Relaxed surfaces of Cd3ZnO4 (Pmn21)

Miller indices refer to the conventional cell with roughly a = 7.1 Å, b = 6.2 Å, c = 5.7 Å. A slab's termination, or an adsorbate's site, needn't be the most stable one. Unless it was free, the lattice is the bulk crystal's, which may come from another functional.

A (010) slab (12 Cd, 16 O and 4 Zn atoms), relaxed in r2SCAN:
32
Lattice="5.5697 0 0 0 7.0527 0 0 0 24.5432" pbc="T T F"
O 5.028 1.881 7.234
O 5.028 5.172 7.234
Cd 2.973 1.792 7.546
Cd 2.973 5.261 7.546
Cd 5.565 0 8.117
Zn 5.561 3.526 8.077
O 1.948 3.526 8.23
O 2.176 0 8.417
O 4.924 3.526 10.01
O 4.723 0 10.215
Zn 2.77 0 10.326
Cd 2.734 3.526 10.317
O 2.164 1.63 11.238
Cd 5.518 1.775 11.169
Cd 5.518 5.278 11.169
O 2.164 5.423 11.238
O 4.949 1.897 13.305
O 4.949 5.156 13.305
Cd 2.733 1.752 13.374
Cd 2.733 5.301 13.374
Cd 5.519 0 14.226
Zn 5.555 3.526 14.217
O 1.938 3.526 14.328
O 2.139 0 14.533
O 4.96 3.526 16.126
O 4.733 0 16.313
Cd 2.78 3.526 16.426
Zn 2.776 0 16.466
Cd 0.188 1.735 16.997
Cd 0.188 5.318 16.997
O 2.243 1.645 17.309
O 2.243 5.407 17.309

A (010) slab (12 Cd, 16 O and 4 Zn atoms), relaxed in r2SCAN:
32
Lattice="5.5697 0 0 0 7.0527 0 0 0 24.9491" pbc="T T F"
O 5 3.526 7.212
O 4.746 0 7.438
Cd 2.936 3.526 7.545
Zn 2.953 0 7.848
Cd 5.554 1.771 8.288
Cd 5.554 5.282 8.288
O 2.188 1.667 8.369
O 2.188 5.386 8.369
Cd 2.775 1.769 10.535
O 4.973 1.89 10.471
O 4.973 5.163 10.471
Cd 2.775 5.284 10.535
Cd 5.52 0 11.436
Zn 5.537 3.526 11.402
O 1.934 3.526 11.465
O 2.158 0 11.654
O 4.943 3.526 13.295
Zn 2.752 0 13.547
O 4.718 0 13.485
Cd 2.735 3.526 13.513
Cd 5.56 1.758 14.414
Cd 5.56 5.295 14.414
O 2.188 1.636 14.478
O 2.188 5.416 14.478
O 4.973 1.86 16.58
O 4.973 5.193 16.58
Cd 2.769 1.755 16.661
Cd 2.769 5.297 16.661
Zn 0.168 3.526 17.101
Cd 0.151 0 17.404
O 1.961 3.526 17.511
O 2.215 0 17.737

A (100) slab (12 Cd, 16 O and 4 Zn atoms), relaxed in r2SCAN with the first 16 atoms held:
32
Lattice="5.5697 0 0 0 6.117 0 0 0 26.842" pbc="T T F"
Zn 2.794 1.045 10.716
O 4.761 1.065 10.716
Cd 5.558 5.149 10.716
O 2.201 5.285 10.716
O 2.215 1.975 12.36
Cd 0 2.023 12.496
Cd 2.784 4.094 12.463
O 5 4.142 12.599
O 4.986 0.832 14.243
Cd 2.773 0.968 14.243
Zn 0.009 5.072 14.243
O 1.976 5.052 14.243
O 5 4.142 15.886
Cd 0 2.023 15.989
Cd 2.784 4.094 16.023
O 2.215 1.975 16.126
O 4.954 0.884 7.171
O 1.93 4.988 7.159
Cd 2.871 0.738 7.369
Zn 0.134 5.323 7.506
O 4.948 4.156 8.845
Cd 5.545 2.053 8.896
Cd 2.739 4.051 8.934
O 2.184 1.946 9.067
Zn 2.786 1.05 17.805
O 4.753 1.073 17.787
Cd 5.563 5.166 17.782
O 2.203 5.287 17.787
O 2.205 1.978 19.407
Cd 0.11 2.192 19.376
Cd 2.912 3.973 19.36
O 4.999 4.177 19.631

A (110) slab (18 Cd, 24 O and 6 Zn atoms), relaxed in r2SCAN:
48
Lattice="5.5697 0 0 0 9.3359 0 0 0 27.3948" pbc="T T F"
O 2.208 8.764 7.212
Cd 0.148 8.446 7.437
O 4.994 6.47 7.661
Cd 2.931 6.856 7.753
O 2.2 2.508 8.425
O 4.753 0.645 8.626
Zn 2.771 0.688 8.579
Cd 0.104 2.575 8.556
Zn 0 5.916 9.434
O 1.961 5.955 9.452
Cd 2.773 3.978 9.874
O 4.983 4.1 9.9
O 2.193 9.334 10.415
Cd 5.546 9.278 10.594
O 4.96 7.186 10.846
Cd 2.744 7.289 11.012
Cd 5.548 3.377 11.919
O 2.188 3.462 11.956
Cd 2.746 1.343 12.054
O 4.965 1.273 12.228
Cd 5.537 6.665 12.898
O 2.18 6.53 12.99
Zn 2.768 4.686 13.375
O 4.735 4.713 13.427
O 1.95 0.639 13.968
Zn 5.553 0.666 14.019
O 4.965 8.158 14.404
Cd 2.752 8.023 14.497
O 2.181 4.079 15.167
Cd 5.531 4.009 15.341
O 4.973 1.89 15.439
Cd 2.764 1.975 15.476
Cd 5.529 7.399 16.383
O 2.175 7.502 16.549
Cd 2.762 5.41 16.801
O 4.978 5.353 16.98
O 2.198 1.252 17.495
Cd 5.558 1.374 17.521
O 4.746 8.733 17.943
Zn 2.785 8.772 17.96
Cd 2.889 2.777 18.839
O 1.968 4.707 18.768
Zn 5.556 4.664 18.816
O 4.984 2.844 18.969
Cd 0.146 7.831 19.642
O 2.209 8.218 19.734
Cd 2.933 6.242 19.958
O 4.993 5.923 20.183

A (120) slab (24 Cd, 32 O and 8 Zn atoms), relaxed in r2SCAN:
64
Lattice="5.5697 0 0 0 15.3747 0 0 0 25.0902" pbc="T T F"
O 4.733 13.409 7.154
O 2.178 15.289 7.489
Zn 2.928 13.584 7.558
Cd 0.077 15.248 7.555
O 4.982 3.951 7.927
Cd 2.918 4.292 8.108
O 2.191 6.278 8.23
Cd 0.126 5.904 8.354
O 4.979 10.013 8.443
Cd 5.54 12.065 8.634
Cd 2.895 10.139 8.717
O 2.188 12.187 8.664
Cd 2.769 0.901 9.327
O 4.983 0.966 9.318
Zn 5.554 2.842 9.417
O 1.949 2.905 9.446
Zn 2.781 6.93 9.961
O 4.743 6.894 10.025
O 2.195 8.788 10.243
Cd 5.556 8.919 10.185
O 4.983 12.848 10.704
Cd 2.77 12.987 10.684
Cd 5.538 14.963 10.966
O 2.184 15.057 11.093
O 4.955 3.582 11.172
Cd 2.746 3.637 11.359
O 2.181 5.77 11.472
Cd 5.537 5.643 11.64
O 4.972 9.854 12.107
Cd 2.761 9.72 12.167
Zn 5.546 11.742 12.244
O 1.949 11.737 12.257
Zn 2.761 0.397 12.847
O 4.734 0.402 12.834
Cd 5.546 2.419 12.924
O 2.187 2.286 12.983
Cd 2.752 6.496 13.45
O 4.966 6.37 13.618
Cd 5.53 8.503 13.731
O 2.17 8.557 13.918
O 4.969 12.457 13.997
Cd 2.753 12.551 14.124
Cd 5.555 14.527 14.406
O 2.198 14.666 14.386
O 4.979 3.351 14.847
Cd 2.771 3.221 14.905
O 1.958 5.246 15.065
Zn 5.565 5.21 15.129
O 4.734 9.234 15.644
Zn 2.769 9.298 15.673
O 2.198 11.174 15.773
Cd 5.554 11.239 15.763
Cd 0.11 2.001 16.373
O 4.973 15.327 16.427
Cd 2.755 0.074 16.456
O 2.195 2.126 16.647
Cd 2.911 6.235 16.736
O 4.976 5.862 16.86
Cd 0.133 7.848 16.982
O 2.197 8.189 17.163
Cd 2.862 12.266 17.536
Zn 0.143 13.93 17.532
O 4.963 12.225 17.601
O 1.949 14.105 17.936
